Relaxed structures: Pnma CaTiO3(001) on Pnma YScO3(100)

1 cell of CaTiO3(001) on 1 of YScO3(100), with [100] along [001]; the film is strained by +3.5% and −0.5% in the plane and −0.9% along its normal. The learned potential PET-MAD placed the film on the substrate, for up to three pairs of terminations. DFT then relaxed up to 6 Å on each side of the interface, with the rest of the substrate held and the rest of the film rigid, and the same atoms of each slab alone.

The interface (14 Ca, 84 O, 14 Sc, 14 Ti and 14 Y atoms), relaxed in r2SCAN+rVV10:
140
Lattice="5.4169 0 0 0 7.8883 0 0 0 51.2" pbc="T T F"
O 3.432 0.138 6.869
O 3.432 3.809 6.868
O 0.574 1.974 7.316
Y 2.796 5.918 7.542
Sc 5.248 0.116 7.726
Sc 5.247 3.831 7.725
Y 2.654 1.975 7.88
O 4.911 5.918 7.879
O 1.573 4.487 8.825
O 1.574 7.346 8.824
O 4.4 0.506 9.473
O 4.399 3.435 9.472
O 1.989 1.973 10.147
Y 0.148 5.917 10.14
Sc 2.673 0.02 10.509
Sc 2.672 3.925 10.51
O 3.386 5.917 10.757
Y 5.303 1.973 10.9
O 1.044 4.484 11.655
O 1.046 7.349 11.655
O 3.734 0.532 12.266
O 3.734 3.413 12.266
O 0.702 1.972 13.042
Y 2.606 5.916 13.004
Sc 0 0 13.368
Sc 0 3.944 13.368
Y 2.811 1.972 13.732
O 4.715 5.916 13.694
O 1.683 4.476 14.469
O 1.683 7.357 14.469
O 4.392 0.532 15.123
O 4.392 3.413 15.123
O 2.006 1.972 15.899
Y 0.102 5.916 15.861
Sc 2.708 0 16.225
Sc 2.708 3.944 16.225
Y 5.314 1.972 16.589
O 3.41 5.916 16.551
O 1.025 4.476 17.327
O 1.025 7.357 17.327
O 3.734 0.532 17.981
O 3.734 3.413 17.981
Y 2.606 5.916 18.719
O 0.702 1.972 18.756
Sc 0 0 19.082
Sc 0 3.944 19.082
Y 2.811 1.972 19.446
O 4.715 5.916 19.408
O 1.683 4.476 20.184
O 1.683 7.357 20.184
O 4.392 0.535 20.823
O 4.392 3.41 20.826
O 2.012 1.972 21.625
Y 0.115 5.917 21.576
Sc 2.717 3.946 21.924
Sc 2.717 7.886 21.92
Y 5.308 1.972 22.306
O 3.418 5.915 22.266
O 1.054 4.482 23.044
O 1.054 7.356 23.043
O 3.775 0.533 23.634
O 3.767 3.411 23.646
Y 2.636 5.919 24.425
O 0.66 1.978 24.514
Sc 5.408 3.98 24.776
Sc 5.407 7.858 24.777
Y 2.805 1.955 25.092
O 4.758 5.922 25.076
O 1.754 7.503 25.844
O 1.74 4.383 25.868
O 4.229 0.487 26.423
O 4.248 3.494 26.44
O 2.235 2.03 27.361
Ca 0.06 5.885 27.415
Ti 2.708 3.889 27.49
Ti 2.746 7.796 27.494
O 3.074 5.957 27.725
Ca 5.343 1.959 27.807
O 1.076 4.084 28.591
O 1.115 7.817 28.565
O 3.835 0.34 29.087
O 3.782 3.663 29.108
O 5.162 5.946 29.929
Ca 2.8 5.871 30.096
Ca 2.547 1.935 30.157
Ti 5.399 3.937 30.187
Ti 5.386 7.777 30.161
O 0.192 2.026 30.354
O 1.604 7.606 31.243
O 1.576 4.265 31.269
O 4.314 4.175 31.768
O 4.336 7.723 31.778
O 2.79 1.983 32.45
Ti 2.697 0.012 32.819
Ti 2.697 3.956 32.82
Ca 0.207 5.928 32.773
Ca 5.187 1.983 32.866
O 2.604 5.928 33.188
O 1.105 0.298 33.91
O 1.104 3.669 33.907
O 3.813 0.299 34.387
O 3.814 3.667 34.385
O 5.312 5.928 35.107
Ca 2.479 1.984 35.43
Ti 5.405 0.011 35.476
Ti 5.406 3.956 35.476
Ca 2.916 5.928 35.522
O 0.082 1.984 35.845
O 1.58 4.244 36.565
O 1.582 7.612 36.566
O 4.289 4.244 37.043
O 4.29 7.612 37.043
O 2.79 1.983 37.764
Ti 2.697 0.012 38.132
Ti 2.697 3.956 38.133
Ca 0.207 5.928 38.086
Ca 5.187 1.983 38.179
O 2.604 5.928 38.502
O 1.105 0.298 39.223
O 1.104 3.669 39.221
O 3.816 0.298 39.706
O 3.823 3.661 39.699
O 5.292 5.907 40.458
Ca 2.473 2.001 40.735
Ti 5.345 0.091 40.833
Ti 5.347 4.02 40.804
Ca 2.892 5.952 40.795
O 0.118 1.967 41.138
O 1.698 4.173 41.756
O 1.689 7.682 41.766
O 4.408 4.128 42.414
O 4.399 7.727 42.416
O 2.868 1.989 43.318
Ca 5.275 2.006 43.443
Ti 2.479 4.003 43.377
Ti 2.473 7.87 43.382
Ca 5.331 5.94 43.621
O 2.87 5.932 43.709
O 1.011 0.082 44.345
O 1.017 3.9 44.341

The strained slab of Pnma CaTiO3(001) alone (14 Ca, 42 O and 14 Ti atoms), relaxed in r2SCAN+rVV10:
70
Lattice="5.4169 0 0 0 7.8883 0 0 0 32" pbc="T T F"
O 4.339 4.011 7.132
O 4.343 7.841 7.13
O 2.486 1.985 7.801
Ca 0.022 1.981 7.885
Ca 0.085 5.917 8.046
Ti 2.887 0.047 8.101
Ti 2.883 3.917 8.104
O 2.509 5.929 8.17
O 0.966 0.168 9.052
O 0.958 3.81 9.053
O 3.682 0.231 9.714
O 3.675 3.745 9.719
O 5.242 5.946 10.355
Ca 2.479 1.968 10.678
Ti 0.028 3.909 10.677
Ca 2.9 5.914 10.736
Ti 0.029 7.833 10.654
O 0.081 2.005 10.998
O 1.559 4.25 11.759
O 1.565 7.615 11.754
O 4.276 4.237 12.27
O 4.279 7.635 12.276
O 2.791 1.983 12.967
Ti 2.698 0.011 13.336
Ti 2.698 3.955 13.337
Ca 0.208 5.927 13.29
Ca 5.188 1.983 13.383
O 2.605 5.927 13.705
O 1.106 0.298 14.427
O 1.105 3.669 14.424
O 3.814 0.299 14.904
O 3.815 3.667 14.902
O 5.313 5.927 15.624
Ca 2.48 1.983 15.947
Ti 5.406 0.01 15.993
Ti 5.407 3.956 15.993
Ca 2.916 5.927 16.039
O 0.083 1.983 16.362
O 1.581 4.243 17.082
O 1.583 7.612 17.083
O 4.29 4.243 17.56
O 4.291 7.612 17.56
O 2.791 1.983 18.281
Ti 2.698 0.011 18.649
Ca 0.208 5.927 18.603
Ca 5.188 1.983 18.696
Ti 2.698 3.955 18.65
O 2.605 5.927 19.019
O 1.106 0.298 19.74
O 1.105 3.669 19.738
O 3.817 0.297 20.223
O 3.823 3.66 20.216
O 5.293 5.907 20.975
Ca 2.474 2.001 21.252
Ti 5.348 4.019 21.321
Ca 2.893 5.952 21.312
Ti 5.346 0.09 21.35
O 0.119 1.966 21.655
O 1.698 4.172 22.273
O 1.69 7.682 22.283
O 4.409 4.128 22.931
O 4.4 7.727 22.933
O 2.869 1.988 23.835
Ti 2.48 4.003 23.894
Ti 2.474 7.869 23.899
Ca 5.276 2.005 23.96
Ca 5.332 5.939 24.138
O 2.871 5.932 24.226
O 1.012 0.082 24.862
O 1.018 3.9 24.858
